Relaxed surfaces of ScSi2Ti3Ru6 (Immm)

Miller indices refer to the conventional cell with roughly a = 4.3 Å, b = 12.9 Å, c = 6.1 Å. A slab's termination, or an adsorbate's site, needn't be the most stable one. Unless it was free, the lattice is the bulk crystal's, which may come from another functional.

A (010) slab (12 Ru, 2 Sc, 4 Si and 6 Ti atoms), relaxed in r2SCAN with the first 8 atoms held:
24
Lattice="4.2906 0 0 0 6.0713 0 0 0 25.6097" pbc="T T F"
Sc 0 0 11.748
Ru 2.145 1.571 11.748
Ti 0 3.036 11.748
Ru 2.145 4.5 11.748
Ti 2.145 0 13.947
Ru 0 1.534 13.922
Si 2.145 3.036 13.862
Ru 0 4.538 13.922
Ti 0 3.036 7.508
Si 0 0 7.556
Ru 2.145 1.465 7.59
Ru 2.145 4.606 7.59
Ti 2.145 0 9.56
Ru 0 1.568 9.565
Si 2.145 3.036 9.603
Ru 0 4.503 9.565
Si 0 0 15.966
Ru 2.145 1.53 15.974
Ti 0 3.036 16.044
Ru 2.145 4.542 15.974
Ti 2.145 0 17.958
Ru 0 1.46 18.015
Ru 0 4.611 18.015
Sc 2.145 3.036 18.482

A (100) slab (30 Ru, 5 Sc, 10 Si and 15 Ti atoms), relaxed in r2SCAN:
60
Lattice="6.0713 0 0 0 12.8244 0 0 0 23.4812" pbc="T T F"
Sc 0 0 7.156
Si 0 4.291 7.54
Ti 3.036 4.261 7.469
Ru 1.404 6.412 7.535
Ru 4.668 6.412 7.535
Si 0 8.534 7.54
Ti 3.036 8.563 7.469
Ti 3.036 0 7.603
Ru 1.499 2.205 7.572
Ru 4.572 2.205 7.572
Ru 1.499 10.62 7.572
Ru 4.572 10.62 7.572
Ru 1.551 0 9.575
Ru 4.52 0 9.575
Si 3.036 2.132 9.611
Ti 0 2.171 9.565
Ru 1.515 4.24 9.622
Ru 4.556 4.24 9.622
Ti 0 6.412 9.603
Sc 3.036 6.412 9.581
Ru 1.515 8.585 9.622
Ru 4.556 8.585 9.622
Ti 0 10.653 9.565
Si 3.036 10.693 9.611
Sc 0 0 11.741
Ti 3.036 0 11.741
Ru 1.541 2.169 11.741
Ru 4.53 2.169 11.741
Ti 3.036 4.238 11.741
Si 0 4.279 11.741
Ru 1.47 6.412 11.741
Ru 4.601 6.412 11.741
Si 0 8.546 11.741
Ti 3.036 8.587 11.741
Ru 1.541 10.655 11.741
Ru 4.53 10.655 11.741
Ru 1.551 0 13.906
Ru 4.52 0 13.906
Si 3.036 2.132 13.871
Ti 0 2.171 13.916
Ru 1.515 4.24 13.859
Ru 4.556 4.24 13.859
Ti 0 6.412 13.878
Sc 3.036 6.412 13.9
Ru 1.515 8.585 13.859
Ru 4.556 8.585 13.859
Ti 0 10.653 13.916
Si 3.036 10.693 13.871
Ti 3.036 0 15.878
Ru 1.499 2.205 15.909
Ru 4.572 2.205 15.909
Si 0 4.291 15.942
Ru 1.404 6.412 15.946
Ru 4.668 6.412 15.946
Si 0 8.534 15.942
Ru 1.499 10.62 15.909
Ru 4.572 10.62 15.909
Ti 3.036 4.261 16.012
Ti 3.036 8.563 16.012
Sc 0 0 16.325

A (132) slab (30 Ru, 5 Sc, 10 Si and 15 Ti atoms), relaxed in r2SCAN:
60
Lattice="7.4117 0 0 0.0028 10.5118 0 0 0 23.5506" pbc="T T F"
Sc 4.909 7.034 7.153
Ti 4.936 1.804 7.53
Ti 2.32 8.808 7.53
Ru 5.037 9.682 7.518
Ru 2.3 0.971 7.584
Ru 0.002 2.592 7.644
Si 2.455 3.514 7.594
Ru 4.888 4.362 7.579
Ti 0.029 5.174 7.57
Ru 2.412 6.064 7.603
Ru 0.005 7.925 7.617
Si 7.382 10.503 7.582
Sc 3.678 0.01 9.621
Ti 1.153 1.736 9.646
Ru 3.723 2.649 9.616
Si 6.139 3.497 9.636
Ru 1.166 4.376 9.636
Ti 3.705 5.284 9.579
Ru 6.169 6.122 9.601
Si 1.218 7.002 9.641
Ru 3.658 7.872 9.595
Ti 6.156 8.74 9.61
Ru 6.173 0.899 9.674
Ru 1.168 9.621 9.677
Ru 4.962 4.394 11.743
Ti 7.33 5.266 11.72
Ru 2.466 6.172 11.7
Si 4.909 7.013 11.726
Ru 7.353 7.892 11.732
Ti 4.965 1.734 11.83
Ru 7.332 2.606 11.808
Sc 2.441 3.5 11.775
Ti 2.443 8.756 11.775
Ru 4.945 9.62 11.819
Si 7.388 10.499 11.825
Ru 2.416 0.828 11.85
Ru 3.717 2.623 13.915
Si 6.155 3.503 13.914
Ru 1.16 4.351 13.935
Ti 3.73 5.263 13.905
Ru 6.121 6.101 13.877
Sc 1.205 6.99 13.93
Ru 3.718 7.891 13.874
Ti 6.141 8.772 13.941
Si 3.668 10.509 13.91
Ru 6.125 0.878 13.95
Ti 1.177 1.716 13.972
Ru 1.227 9.64 13.956
Ru 2.47 0.936 15.947
Ru 4.881 4.408 15.906
Ru 4.881 9.587 15.933
Ti 4.854 1.826 15.981
Ru 7.406 2.638 15.972
Si 2.428 3.486 15.957
Ti 7.359 5.196 16.021
Ru 2.583 6.029 15.967
Si 4.915 7.008 15.969
Ru 7.26 7.83 16.032
Ti 2.566 8.704 16.021
Sc 7.388 10.478 16.398

A (011) slab (24 Ru, 4 Sc, 8 Si and 12 Ti atoms), relaxed in r2SCAN with the first 18 atoms held:
48
Lattice="4.2906 0 0 0 14.1889 0 0 0 25.8748" pbc="T T F"
Ru 0 3.907 11.077
Ru 2.145 11.001 11.077
Si 0 6.482 11.554
Si 2.145 13.577 11.554
Ru 2.145 1.926 11.973
Ru 0 9.02 11.973
Ti 2.145 4.586 12.452
Ti 0 11.681 12.452
Ru 2.145 7.071 12.937
Ru 0 14.165 12.937
Sc 0 2.598 13.393
Sc 2.145 9.692 13.393
Ru 0 5.219 13.849
Ru 2.145 12.314 13.849
Ti 2.145 0.61 14.334
Ti 0 7.704 14.334
Ru 2.145 3.27 14.813
Ru 0 10.364 14.813
Sc 0 14.097 7.715
Sc 2.145 7.24 7.777
Ru 0 11.353 7.775
Ru 0 2.551 8.546
Ru 2.145 9.726 8.55
Ti 0 5.007 8.916
Ti 2.145 12.253 8.902
Ru 2.145 0.671 9.251
Ru 0 7.682 9.265
Si 2.145 3.209 9.753
Si 0 10.215 9.84
Ru 2.145 5.762 10.132
Ru 0 12.914 10.214
Ti 0 1.276 10.617
Ti 2.145 8.354 10.606
Si 2.145 5.771 15.201
Si 0 12.881 15.171
Ru 0 1.268 15.746
Ru 2.145 8.369 15.681
Ti 2.145 11.048 16.158
Ti 0 3.919 16.273
Ru 0 6.544 16.6
Ru 2.145 13.632 16.607
Si 2.145 2.012 16.913
Si 0 9.052 17.016
Ru 2.145 4.523 17.337
Ru 0 11.673 17.399
Ti 2.145 7.345 17.843
Ti 0 14.098 17.786
Ru 2.145 9.746 18.154
